Relaxed structures: amorphous Si53Al25Ti22 oxide

A learned potential made each cell by melting and quenching, and DFT then relaxed it at 0 K.

A cell of the glass, with its volume free (Al8O64Si18Ti8), relaxed in r2SCAN+rVV10:
98
Lattice="10.826 0 0 0 10.826 0 0 0 10.826" pbc="T T T"
Si 5.917 0.689 0.086
O 10.618 7.948 0.09
O 6.296 2.253 0.199
O 2.204 6.899 0.186
Al 1.45 5.354 0.327
Si 1.346 8.19 0.6
Al 2.753 0.16 0.655
Si 5.214 3.34 0.712
O 8.045 6.779 0.742
O 5.919 8.319 0.716
Si 0.446 1.527 0.794
O 10.579 2.967 0.762
O 10.099 0.448 1.027
O 2.225 4.061 1.089
O 10.75 5.495 1.353
O 6.072 0.022 1.506
O 8.501 4.278 1.526
O 4.144 2.495 1.598
O 5.9 4.498 1.606
Si 10.078 4.087 1.817
O 3.465 9.989 1.833
O 1.757 1.52 1.874
Al 5.069 9.479 1.863
Ti 7.221 7.715 2.006
Si 2.669 2.944 2.131
O 1.252 8.293 2.198
O 8.453 8.945 2.399
Si 7.242 4.679 2.452
Ti 9.229 10.6 2.525
O 7.267 6.154 3.182
O 8.036 0.873 3.33
O 10.384 3.632 3.321
O 5.678 8.626 3.305
O 10.684 10.583 3.518
O 2.546 3.352 3.645
Si 1.523 7.824 3.715
O 7.308 3.754 3.78
O 2.795 6.786 3.791
O 0.195 7.136 4.305
O 5.454 2.057 4.397
Ti 7.393 1.951 4.623
O 5.088 5.338 4.637
O 1.828 9.171 4.582
Si 0.906 10.491 4.774
Si 9.995 3.69 4.921
Si 5.35 8.908 4.899
O 1.773 0.981 4.972
Si 3.816 6.317 4.973
Al 1.973 2.676 5.122
O 4.597 10.332 5.093
Ti 6.815 5.118 5.194
O 9.215 5.125 5.191
O 9.083 2.42 5.282
O 4.448 7.715 5.528
Al 10.072 6.599 5.59
O 0.579 3.632 5.745
O 6.767 8.945 5.705
Ti 4.856 1.166 5.769
O 10.694 10.267 5.985
O 6.745 0.963 6.087
O 2.96 5.469 6.064
O 3.397 2.784 6.234
O 6.958 6.46 6.345
O 7.069 3.751 6.411
O 9.067 7.814 6.54
Si 7.404 7.955 6.831
Si 3.307 4.216 7.057
O 0.195 6.355 7.134
O 8.557 10.341 7.489
Si 10.15 10.501 7.459
O 4.71 4.537 7.741
O 5.081 0.564 7.776
O 9.415 4.028 7.846
Si 7.84 3.626 7.872
Ti 7.098 0.476 7.981
Ti 0.303 4.678 8.007
Al 10.13 7.658 8.018
O 2.034 4.091 8.059
O 10.783 0.831 8.338
O 7.742 2.075 8.33
O 6.984 8.325 8.318
O 2.608 10.702 8.283
O 0.015 9.213 8.354
Si 4.096 10.564 8.796
O 7.005 4.49 8.957
Si 5.441 4.941 9.132
O 9.106 6.768 9.06
O 4.52 9.087 9.152
Al 1.139 10.615 9.191
O 5.352 6.444 9.548
O 0.328 5.246 9.739
Al 5.818 8.078 9.663
O 6.76 10.793 9.747
O 4.623 4.038 10.224
O 4.256 0.541 10.349
O 1.461 1.117 10.418
Ti 9.619 6.489 10.711
O 1.745 9.6 10.683

A cell of the glass, with its volume free (Al8O64Si18Ti8), relaxed in r2SCAN+rVV10:
98
Lattice="10.8087 0 0 0 10.8087 0 0 0 10.8087" pbc="T T T"
O 10.72 7.015 0.278
Ti 3.123 9.079 0.344
Si 0.691 1.99 0.563
Ti 0.513 5.165 0.606
O 6.239 5.095 0.677
O 2.813 7.475 0.944
O 0.063 3.477 1.039
O 6.059 0.964 1.595
O 8.18 2.962 1.57
Ti 9.688 8.337 1.608
O 4.231 9.794 1.608
O 1.451 1.092 1.707
O 1.652 5.33 1.946
O 9.904 10.045 1.972
O 4.231 5.711 2.111
Si 5.628 4.946 2.177
Si 2.829 6.386 2.18
O 8.186 7.759 2.322
O 5.447 3.353 2.533
Si 5.188 10.68 2.56
Ti 7.098 2.285 2.691
O 10.78 7.647 2.935
O 1.687 9.584 3.147
O 6.509 5.633 3.283
Al 9.865 0.232 3.394
Ti 2.242 0.531 3.363
O 4.188 0.873 3.354
O 8.208 0.906 3.448
O 9.202 5.24 3.368
Al 7.981 6.446 3.46
O 6.235 9.955 3.496
O 2.492 7.138 3.561
Si 1.251 8.149 3.763
O 2.497 2.471 3.896
O 0.327 1.249 4.04
O 0.442 3.932 4.229
Ti 4.361 2.831 4.359
Al 7.602 10.337 4.531
O 6.472 2.631 4.63
Si 9.801 4.465 4.616
O 3.99 4.61 4.553
Si 1.085 2.562 4.721
O 9.381 9.873 4.706
O 4.673 7.328 4.875
O 8.942 3.127 5.062
O 2.39 0.119 5.229
O 7.853 6.848 5.245
O 0.892 8.155 5.383
Si 4.135 5.864 5.557
Si 7.62 2.512 5.788
O 9.981 5.474 5.892
O 6.975 9.33 5.91
O 4.209 2.325 6.005
Ti 6.064 7.408 5.969
Al 10.291 9.165 6.05
O 7.641 0.842 6.074
O 1.3 2.467 6.289
O 5.534 5.692 6.411
O 2.808 6.164 6.394
Si 8.909 6.509 6.51
Si 2.047 10.413 6.717
Al 1.946 7.56 6.857
O 9.455 7.943 6.958
O 0.454 10.251 6.996
Al 2.831 2.328 7.091
O 2.828 9.05 7.109
Si 6.961 10.468 7.085
O 7.52 3.202 7.216
O 5.536 0.074 7.584
O 5.41 8.034 7.557
O 8.128 5.771 7.714
O 2.811 0.645 7.819
O 3.03 3.537 8.251
O 0.95 7.438 8.325
O 7.968 10.05 8.279
Si 7.72 4.323 8.392
Al 4.224 10.688 8.655
O 6.227 4.47 8.973
Si 5.337 7.794 9.124
O 8.816 3.922 9.51
O 6.867 7.955 9.647
O 4.264 9.022 9.593
O 4.715 6.448 9.723
Ti 0.248 8.227 9.715
Si 7.82 9.276 9.71
Si 2.662 3.671 9.778
O 1.605 4.911 10.049
O 4.726 0.745 10.095
O 7.204 1.895 10.156
Si 5.308 4.982 10.163
O 9.301 8.887 10.241
O 1.916 2.342 10.341
O 1.497 9.399 10.393
O 4.051 4.035 10.551
Si 6.209 0.809 10.713
O 10.118 1.45 10.715
Al 8.746 2.579 10.658
O 6.993 10.19 10.738

A cell of the glass, with its volume free (Al8O64Si18Ti8), relaxed in r2SCAN+rVV10:
98
Lattice="11.0113 0 0 0 11.0113 0 0 0 11.0113" pbc="T T T"
Ti 7.24 0.486 0.077
Si 2.451 5.609 0.106
O 0.132 8.682 0.097
Ti 1.954 8.79 0.134
O 8.507 10.226 0.13
O 6.443 8.243 0.212
O 3.335 2.032 0.449
O 4.083 9.11 0.516
O 3.837 5.345 0.806
Al 7.49 7.054 0.803
O 8.04 1.858 0.917
O 5.602 3.3 0.914
O 5.644 0.678 1.007
O 0.547 2.807 1.133
O 1.23 5.9 1.112
O 9.492 4.493 1.189
O 6.82 5.531 1.173
Si 4.699 1.971 1.27
Ti 7.652 3.577 1.312
O 8.757 7.959 1.634
Al 5.264 4.905 1.666
O 2.059 9.225 1.964
Si 10.613 3.636 2.105
Al 3.814 9.293 2.222
Si 1.147 5.968 2.747
O 4.337 2.049 2.874
O 6.985 3.683 2.915
Al 9.845 8.097 2.953
O 9.58 2.825 3.07
O 0.449 4.562 3.13
O 4.568 8 3.142
O 0.233 7.184 3.158
O 2.178 0.527 3.339
O 2.647 6.098 3.268
O 10.319 9.803 3.258
O 4.522 10.487 3.349
O 5.121 5.393 3.395
Si 3.71 0.871 3.797
Si 4.077 6.572 3.844
Ti 1.164 10.117 3.843
O 7.165 10.134 4.132
O 8.926 8.088 4.448
Al 5.632 9.234 4.416
Ti 8.858 10.173 4.53
Si 9.163 2.506 4.612
Ti 6.708 4.385 4.638
O 9.183 0.895 4.705
O 2.184 8.907 4.701
O 7.975 5.65 4.911
O 6.387 7.712 4.891
O 7.707 2.96 5.153
O 3.73 1.309 5.334
Si 7.829 7.214 5.295
O 3.795 6.92 5.393
O 0.616 10.904 5.407
O 10.238 3.169 5.633
Si 3.306 8.445 5.825
O 4.535 9.459 5.759
O 5.47 4.438 5.936
O 9.611 9.76 6.453
Si 10.852 10.824 6.807
Si 3.96 1.459 6.943
O 8.231 7.523 6.852
Si 10.241 2.807 7.213
O 5.433 0.978 7.278
O 10.235 1.2 7.322
O 2.711 8.248 7.303
O 3.819 3.029 7.394
Si 4.973 4.178 7.456
Si 8.567 8.952 7.528
O 7.342 9.953 7.519
O 2.878 0.606 7.793
O 8.856 3.243 7.932
O 0.556 3.461 7.867
O 4.466 5.547 8.134
O 1.831 5.831 8.074
O 0.683 10.303 8.06
Al 6.408 0.108 8.331
O 6.24 3.635 8.322
Ti 3.338 6.958 8.424
Si 0.97 4.72 8.793
Si 1.782 0.167 8.896
Si 7.594 3.051 8.92
O 9.33 8.818 8.923
O 4.651 8.064 9.187
O 7.322 1.435 9.306
O 10.671 5.197 9.544
O 1.223 1.422 9.718
O 5.885 10.349 9.827
O 2.305 10.073 9.979
O 8.011 3.933 10.232
O 1.982 4.265 10.164
O 2.491 7.035 10.286
Si 5.263 8.922 10.391
Al 9.297 5.154 10.505
O 8.674 6.777 10.517
Ti 9.384 8.641 10.733
Al 1.763 2.499 10.948

A cell of the glass, with its volume free (Al10O67Si19Ti7), relaxed in r2SCAN+rVV10:
103
Lattice="10.9025 0 0 0 10.9025 0 0 0 10.9025" pbc="T T T"
Al 7.681 0.565 0.035
Al 2.178 2.078 0.11
O 5.746 8.747 0.288
Ti 10.826 9.751 0.615
O 3.828 1.953 0.674
O 9.157 5.933 0.731
Si 9.917 4.543 0.809
O 9.801 8.358 0.842
O 6.413 3.471 0.85
Si 3.754 5.809 0.999
O 9.047 10.815 1.084
O 5.397 5.95 1.234
O 3.149 7.255 1.394
Al 6.113 7.604 1.468
O 8.968 3.531 1.594
O 0.393 4.752 1.62
O 1.496 2.452 1.74
Si 9.185 7.197 1.781
O 7.507 1.446 1.962
Si 7.457 3.1 1.952
O 3.013 4.728 1.983
O 7.677 7.559 2.143
Si 1.625 4.002 2.312
O 0.448 10.171 2.271
Si 8.862 0.617 2.579
Si 3.487 8.011 2.796
O 5.14 8.141 2.902
O 2.821 9.45 2.887
O 10.022 1.6 3.055
O 10.129 6.959 3.061
Al 0.794 1.822 3.338
O 7.026 3.672 3.384
Si 1.432 9.97 3.571
O 8.359 10.654 3.843
O 1.323 3.533 3.867
O 3.05 7.058 4.02
O 1.605 0.557 4.163
O 7.622 6.043 4.454
Al 0.073 7.321 4.516
Al 5.789 8.633 4.505
O 0.826 8.864 4.55
O 5.033 10.177 4.615
Si 7.328 4.473 4.734
O 4.733 2.05 4.953
O 7.438 8.629 5.16
O 3.422 4.527 5.327
O 0.965 5.964 5.307
O 8.673 3.917 5.396
O 5.335 7.197 5.445
Si 8.057 7.172 5.534
Si 5.025 0.549 5.571
O 6.027 4.26 5.69
Ti 3.702 6.606 5.68
Ti 8.168 10.794 5.709
Si 4.611 3.458 5.769
Ti 1.459 4.376 5.794
O 9.684 7.355 5.767
O 9.16 1.376 5.942
O 6.547 0.539 6.217
O 0.13 3.209 6.218
Si 9.442 2.908 6.377
O 3.855 0.362 6.68
O 3.176 7.909 6.743
O 7.758 6.519 6.999
O 8.829 9.897 7.202
O 4.185 3.118 7.289
O 2.016 4.687 7.683
Ti 10.036 6.984 7.724
O 4.581 5.717 7.78
O 8.83 3.207 7.866
O 10.416 5.338 8.089
Ti 6.308 6.348 8.144
Si 3.328 0.142 8.162
O 1.71 10.824 8.153
O 0.647 7.792 8.267
Al 4.011 8.099 8.252
O 5.805 8.081 8.514
Ti 3.602 4.209 8.631
O 10.713 1.78 8.657
Si 8.887 9.505 8.758
O 4.222 9.829 8.795
O 8.96 7.913 8.932
Si 0.539 0.426 9.146
O 3.615 1.319 9.211
Si 9.456 2.657 9.245
Al 0.824 4.686 9.18
O 10.228 10.241 9.436
O 3.046 7.466 9.47
O 5.178 3.225 9.618
O 6.762 5.548 9.614
O 7.632 10.095 9.625
Si 1.473 7.531 9.696
Al 5.843 9.59 9.736
O 2.013 3.436 9.83
O 8.425 1.893 10.137
O 10.218 3.85 10.193
O 1.024 6.075 10.226
Si 4.778 1.793 10.305
O 5.903 0.607 10.444
O 3.955 5.157 10.429
O 1.099 0.7 10.642
Al 5.736 4.632 10.699
O 1.217 8.809 10.673

A cell of the glass, with its volume free (Al8O64Si18Ti8), relaxed in r2SCAN+rVV10:
98
Lattice="10.7972 0 0 0 10.7972 0 0 0 10.7972" pbc="T T T"
O 7.689 6.845 0.481
Si 3.767 7.502 0.454
Si 5.763 3.006 0.746
O 9.18 0.599 0.935
Si 7.815 8.51 0.855
Al 8.497 2.401 1.212
O 0.443 3.671 1.183
O 1.964 0.087 1.304
O 4.152 6.226 1.35
O 6.817 2.13 1.534
O 3.593 8.778 1.466
O 6.551 9.129 1.541
O 4.684 3.69 1.742
Ti 7.617 5.512 1.741
O 1.076 8.375 1.738
O 8.766 4.164 1.752
O 9.164 8.608 1.771
Si 2.274 9.481 2.039
Si 4.619 5.14 2.419
Si 9.372 0.43 2.621
Ti 10.322 7.402 2.563
O 9.475 2.106 2.761
Ti 10.537 3.796 2.842
O 0.057 5.693 2.816
O 6.14 5.585 2.886
O 8.465 6.515 3.046
Al 6.551 9.855 3.131
O 10.682 10.499 3.291
O 8.042 10.71 3.329
O 5.057 10.676 3.416
O 2.481 9.763 3.649
O 3.664 5.083 3.711
O 0.957 2.892 3.847
O 3.098 1.416 4.246
O 6.508 8.406 4.214
O 10.757 7.88 4.272
Si 3.765 10.745 4.292
Ti 7.168 6.846 4.473
Ti 0.629 9.614 4.772
Si 1.741 1.986 4.925
O 9.673 4.539 4.855
Ti 3.211 5.859 5.249
O 1.458 5.886 5.273
O 3.805 7.52 5.341
Ti 10.453 6.079 5.411
O 7.288 3.082 5.508
O 9.714 1.731 5.605
O 6.245 5.82 5.618
O 1.139 0.632 5.672
O 8.693 7.373 5.677
Al 8.962 3.197 5.826
O 3.936 10.128 5.792
O 4.806 2.755 6
O 10.003 9.74 6.038
O 2.173 3.083 6.087
O 1.682 8.819 6.097
Si 3.272 8.739 6.325
Si 6.292 2.621 6.632
Al 10.378 0.633 6.693
Si 8.902 8.684 6.677
Si 3.57 3.336 6.831
O 3.92 4.979 6.878
O 7.671 9.656 6.979
O 6.402 1.154 7.244
Al 5.71 5.473 7.213
O 10.534 5.642 7.191
O 9.066 3.496 7.601
O 3.686 8.294 7.818
O 6.391 3.868 7.889
O 9.483 7.979 8.008
O 5.966 6.918 8.119
Si 6.91 10.631 8.072
O 3.614 2.729 8.278
Si 9.989 4.61 8.31
O 10.181 0.651 8.359
O 5.688 9.677 8.515
Si 5.097 8.191 8.651
O 8.729 5.308 9.183
O 7.683 0.415 9.311
Al 7.644 3.83 9.335
O 0.344 4.035 9.288
Ti 8.94 7.258 9.574
O 2.849 0.688 9.706
Al 9.263 0.942 9.812
Si 3.516 2.16 9.764
O 8.214 8.848 10.118
O 0.867 9.685 10.062
O 8.702 2.661 10.211
O 4.927 7.873 10.216
O 0.493 1.565 10.447
O 4.969 2.149 10.423
O 2.423 7.214 10.435
Si 1.517 0.26 10.53
Si 0.91 3.17 10.545
O 2.523 3.183 10.533
O 10.39 7.062 10.568
Al 0.978 8.081 10.688
O 6.599 4.239 10.779
